Relaxed structures: Immm V3B4(001) on Pnma TiSi(210)

10 cells of V3B4(001) on 2 of TiSi(210), with [3-10] along [1-20]; the film is strained by +4.9% and +3.4% in the plane and −1.3% along its normal. The learned potential PET-MAD placed the film on the substrate, for up to three pairs of terminations. DFT then relaxed up to 6 Å on each side of the interface, with the rest of the substrate held and the rest of the film rigid, and the same atoms of each slab alone.

The interface (80 B, 40 Si, 40 Ti and 60 V atoms), relaxed in r2SCAN+rVV10:
220
Lattice="0 9.7399 0 -9.9762 0 0 0 0 38.4" pbc="T T F"
Si -9.239 1.668 7.436
Si -4.251 1.668 7.436
Si -8.221 6.538 7.436
Si -3.233 6.538 7.436
Ti -8.096 4.033 7.876
Ti -3.108 4.033 7.876
Ti -9.363 8.901 7.874
Ti -4.375 8.901 7.874
Si -5.653 3.433 8.149
Si -0.665 3.433 8.149
Si -6.817 8.303 8.148
Si -1.829 8.303 8.148
Ti -6.835 1.139 8.293
Ti -1.847 1.139 8.293
Ti -5.636 6.01 8.295
Ti -0.648 6.01 8.295
Si -9.316 4.338 10.019
Si -4.328 4.338 10.019
Si -8.144 9.208 10.017
Si -3.156 9.208 10.017
Ti -9.322 1.777 10.105
Ti -4.334 1.777 10.105
Ti -8.137 6.647 10.105
Ti -3.149 6.647 10.105
Ti -6.868 3.752 10.615
Ti -1.88 3.752 10.615
Ti -5.604 8.623 10.616
Ti -0.616 8.623 10.616
Si -6.733 1.203 10.795
Si -1.745 1.203 10.795
Si -5.738 6.073 10.795
Si -0.75 6.073 10.795
Si -8.204 2.121 12.41
Si -3.216 2.121 12.41
Si -9.254 6.991 12.41
Si -4.266 6.991 12.41
Ti -9.337 4.425 12.556
Ti -4.349 4.425 12.556
Ti -8.121 9.295 12.556
Ti -3.133 9.295 12.556
Ti -5.627 1.549 13.048
Ti -0.639 1.549 13.048
Ti -6.843 6.419 13.048
Ti -1.855 6.419 13.048
Si -1.798 3.858 13.109
Si -6.763 3.855 13.217
Si -5.712 8.719 13.216
Si -0.71 8.727 13.182
Si -3.215 4.827 14.768
Si -9.241 9.676 14.839
Si -4.256 9.68 14.84
Si -8.187 4.758 14.925
Ti -8.094 2.234 15.002
Ti -3.098 2.255 14.951
Ti -9.336 7.115 14.968
Ti -4.344 7.135 15.021
Ti -0.645 4.278 15.227
Ti -1.828 9.146 15.439
Ti -6.849 9.095 15.548
Si -5.695 1.659 15.629
Si -0.594 1.726 15.6
Ti -5.613 4.238 15.551
Si -6.797 6.516 15.618
Si -1.789 6.58 15.601
Si -4.271 2.602 17.247
Ti -3.105 4.864 17.235
Ti -9.288 0.04 17.402
Ti -4.285 0.04 17.406
Si -8.225 7.376 17.398
Si -3.089 7.486 17.48
Si -0.557 4.348 17.567
Ti -1.859 2.22 17.658
Ti -8.03 4.875 17.693
Ti -5.454 6.906 17.669
Ti -0.714 6.826 17.883
Ti -6.646 1.855 18.009
Si -1.706 9.426 17.959
Si -6.828 9.054 18.161
Si -9.164 2.432 18.411
Si -5.509 4.428 18.364
V -4.298 2.474 19.736
V -3.361 5.493 19.747
V -0.279 4.382 19.845
V -9.229 7.371 19.849
V -8.231 0.547 19.913
V -1.224 1.367 19.872
V -7.302 3.455 19.922
V -6.369 6.361 19.883
V -2.339 8.258 19.896
V -5.297 9.321 19.905
B -2.288 3.406 20.413
B -1.264 6.362 20.407
B -3.324 0.51 20.469
B -6.262 1.517 20.471
B -5.299 4.424 20.53
B -8.32 5.403 20.459
B -4.358 7.346 20.47
B -7.264 8.346 20.54
B -0.251 9.258 20.514
B -9.271 2.461 20.573
B -2.797 1.967 21.325
B -1.83 4.902 21.299
B -6.761 0.061 21.417
B -9.766 0.985 21.416
B -5.749 2.953 21.382
B -8.798 3.951 21.413
B -4.794 5.89 21.371
B -7.807 6.869 21.391
B -0.781 7.81 21.362
B -3.814 8.796 21.378
V -3.775 3.929 22.223
V -2.793 6.853 22.241
V -1.801 0.025 22.262
V -4.777 1.024 22.258
V -7.769 1.986 22.279
V -0.82 2.953 22.253
V -6.793 4.918 22.263
V -9.786 5.879 22.256
V -5.796 7.834 22.276
V -8.773 8.8 22.277
B -6.775 0.043 23.126
B -9.78 1.007 23.125
B -2.798 1.982 23.085
B -5.777 2.96 23.107
B -8.789 3.939 23.121
B -1.804 4.905 23.069
B -4.785 5.88 23.101
B -7.789 6.853 23.114
B -0.799 7.82 23.101
B -3.794 8.799 23.109
B -3.291 0.525 24.019
B -6.277 1.502 24.034
B -9.284 2.473 24.031
B -2.3 3.447 24.008
B -5.28 4.42 24.02
B -8.287 5.396 24.032
B -1.304 6.361 24.011
B -4.29 7.339 24.025
B -7.284 8.316 24.033
B -0.304 9.283 24.029
V -8.281 0.523 24.661
V -1.298 1.497 24.661
V -4.291 2.471 24.661
V -7.284 3.445 24.661
V -0.301 4.419 24.661
V -3.293 5.393 24.661
V -6.286 6.367 24.661
V -9.279 7.341 24.661
V -2.296 8.315 24.661
V -5.289 9.289 24.661
V -3.295 0.522 26.314
V -6.288 1.496 26.314
V -9.281 2.47 26.314
V -2.298 3.444 26.314
V -5.29 4.418 26.314
V -8.283 5.392 26.314
V -1.3 6.366 26.314
V -4.293 7.34 26.314
V -7.286 8.314 26.314
V -0.302 9.288 26.314
B -8.283 0.522 26.95
B -1.299 1.496 26.95
B -4.292 2.47 26.95
B -7.285 3.444 26.95
B -0.301 4.418 26.95
B -3.294 5.392 26.95
B -6.287 6.366 26.95
B -9.28 7.34 26.95
B -2.297 8.314 26.95
B -5.29 9.288 26.95
B -1.799 0.035 27.867
B -4.791 1.009 27.867
B -7.784 1.983 27.867
B -0.801 2.957 27.867
B -3.794 3.931 27.867
B -6.787 4.905 27.867
B -9.78 5.879 27.867
B -2.796 6.853 27.867
B -5.789 7.827 27.867
B -8.782 8.801 27.867
V -6.786 0.034 28.709
V -9.779 1.008 28.709
V -2.796 1.982 28.709
V -5.789 2.956 28.709
V -8.781 3.93 28.709
V -1.798 4.904 28.709
V -4.791 5.878 28.709
V -7.784 6.852 28.709
V -0.8 7.826 28.709
V -3.793 8.8 28.709
B -1.798 0.037 29.589
B -4.79 1.011 29.589
B -7.783 1.985 29.589
B -0.8 2.959 29.589
B -3.793 3.933 29.589
B -6.786 4.907 29.589
B -9.778 5.881 29.589
B -2.795 6.855 29.589
B -5.788 7.829 29.589
B -8.781 8.803 29.589
B -8.281 0.523 30.539
B -1.298 1.497 30.539
B -4.291 2.471 30.539
B -7.284 3.445 30.539
B -0.301 4.419 30.539
B -3.293 5.393 30.539
B -6.286 6.367 30.539
B -9.279 7.341 30.539
B -2.296 8.315 30.539
B -5.289 9.289 30.539
V -3.295 0.524 31.017
V -6.287 1.498 31.017
V -9.28 2.472 31.017
V -2.297 3.446 31.017
V -5.29 4.42 31.017
V -8.283 5.394 31.017
V -1.299 6.368 31.017
V -4.292 7.342 31.017
V -7.285 8.316 31.017
V -0.302 9.29 31.017

The strained slab of Immm V3B4(001) alone (80 B and 60 V atoms), relaxed in r2SCAN+rVV10:
140
Lattice="0 9.7399 0 -9.9762 0 0 0 0 25.6" pbc="T T F"
V -8.282 0.536 7.247
V -1.298 1.51 7.247
V -4.291 2.484 7.247
V -7.284 3.458 7.247
V -0.301 4.432 7.247
V -3.294 5.406 7.247
V -6.287 6.38 7.247
V -9.279 7.354 7.247
V -2.296 8.328 7.247
V -5.289 9.302 7.247
B -3.293 0.536 7.776
B -6.286 1.51 7.776
B -9.279 2.484 7.776
B -2.296 3.458 7.776
B -5.289 4.432 7.776
B -8.282 5.406 7.776
B -1.298 6.38 7.776
B -4.291 7.354 7.776
B -7.284 8.328 7.776
B -0.301 9.302 7.776
B -6.785 0.049 8.684
B -9.778 1.023 8.684
B -2.795 1.997 8.684
B -5.788 2.971 8.684
B -8.781 3.945 8.684
B -1.797 4.919 8.684
B -4.79 5.893 8.684
B -7.783 6.867 8.684
B -0.8 7.841 8.684
B -3.793 8.815 8.684
V -1.797 0.049 9.583
V -4.79 1.023 9.583
V -7.783 1.997 9.583
V -0.8 2.971 9.583
V -3.792 3.945 9.583
V -6.785 4.919 9.583
V -9.778 5.893 9.583
V -2.795 6.867 9.583
V -5.788 7.841 9.583
V -8.78 8.815 9.583
B -6.785 0.049 10.426
B -9.778 1.023 10.426
B -2.795 1.997 10.426
B -5.788 2.971 10.426
B -8.781 3.945 10.426
B -1.797 4.919 10.426
B -4.79 5.893 10.426
B -7.783 6.867 10.426
B -0.8 7.841 10.426
B -3.793 8.815 10.426
B -3.294 0.536 11.341
B -6.287 1.51 11.341
B -9.279 2.484 11.341
B -2.296 3.458 11.341
B -5.289 4.432 11.341
B -8.282 5.406 11.341
B -1.298 6.38 11.341
B -4.291 7.354 11.341
B -7.284 8.328 11.341
B -0.301 9.302 11.341
V -8.281 0.536 11.972
V -1.298 1.51 11.972
V -4.291 2.484 11.972
V -7.284 3.458 11.972
V -0.301 4.432 11.972
V -3.293 5.406 11.972
V -6.286 6.38 11.972
V -9.279 7.354 11.972
V -2.296 8.328 11.972
V -5.289 9.302 11.972
V -3.295 0.535 13.625
V -6.288 1.509 13.625
V -9.281 2.483 13.625
V -2.298 3.457 13.625
V -5.29 4.431 13.625
V -8.283 5.405 13.625
V -1.3 6.379 13.625
V -4.293 7.353 13.625
V -7.286 8.327 13.625
V -0.302 9.301 13.625
B -8.283 0.535 14.261
B -1.299 1.509 14.261
B -4.292 2.483 14.261
B -7.285 3.457 14.261
B -0.301 4.431 14.261
B -3.294 5.405 14.261
B -6.287 6.379 14.261
B -9.28 7.353 14.261
B -2.297 8.327 14.261
B -5.29 9.301 14.261
B -1.799 0.048 15.178
B -4.791 1.022 15.178
B -7.784 1.996 15.178
B -0.801 2.97 15.178
B -3.794 3.944 15.178
B -6.787 4.918 15.178
B -9.78 5.892 15.178
B -2.796 6.866 15.178
B -5.789 7.84 15.178
B -8.782 8.813 15.178
V -6.786 0.047 16.02
V -9.779 1.021 16.02
V -2.796 1.995 16.02
V -5.789 2.969 16.02
V -8.781 3.943 16.02
V -1.798 4.917 16.02
V -4.791 5.891 16.02
V -7.784 6.865 16.02
V -0.8 7.839 16.02
V -3.793 8.813 16.02
B -1.798 0.05 16.9
B -4.79 1.024 16.9
B -7.783 1.998 16.9
B -0.8 2.972 16.9
B -3.793 3.946 16.9
B -6.786 4.92 16.9
B -9.778 5.894 16.9
B -2.795 6.868 16.9
B -5.788 7.842 16.9
B -8.781 8.816 16.9
B -8.281 0.536 17.85
B -1.298 1.51 17.85
B -4.291 2.484 17.85
B -7.284 3.458 17.85
B -0.301 4.432 17.85
B -3.293 5.406 17.85
B -6.286 6.38 17.85
B -9.279 7.354 17.85
B -2.296 8.328 17.85
B -5.289 9.302 17.85
V -3.295 0.537 18.328
V -6.287 1.511 18.328
V -9.28 2.485 18.328
V -2.297 3.459 18.328
V -5.29 4.433 18.328
V -8.283 5.407 18.328
V -1.299 6.381 18.328
V -4.292 7.355 18.328
V -7.285 8.329 18.328
V -0.302 9.303 18.328
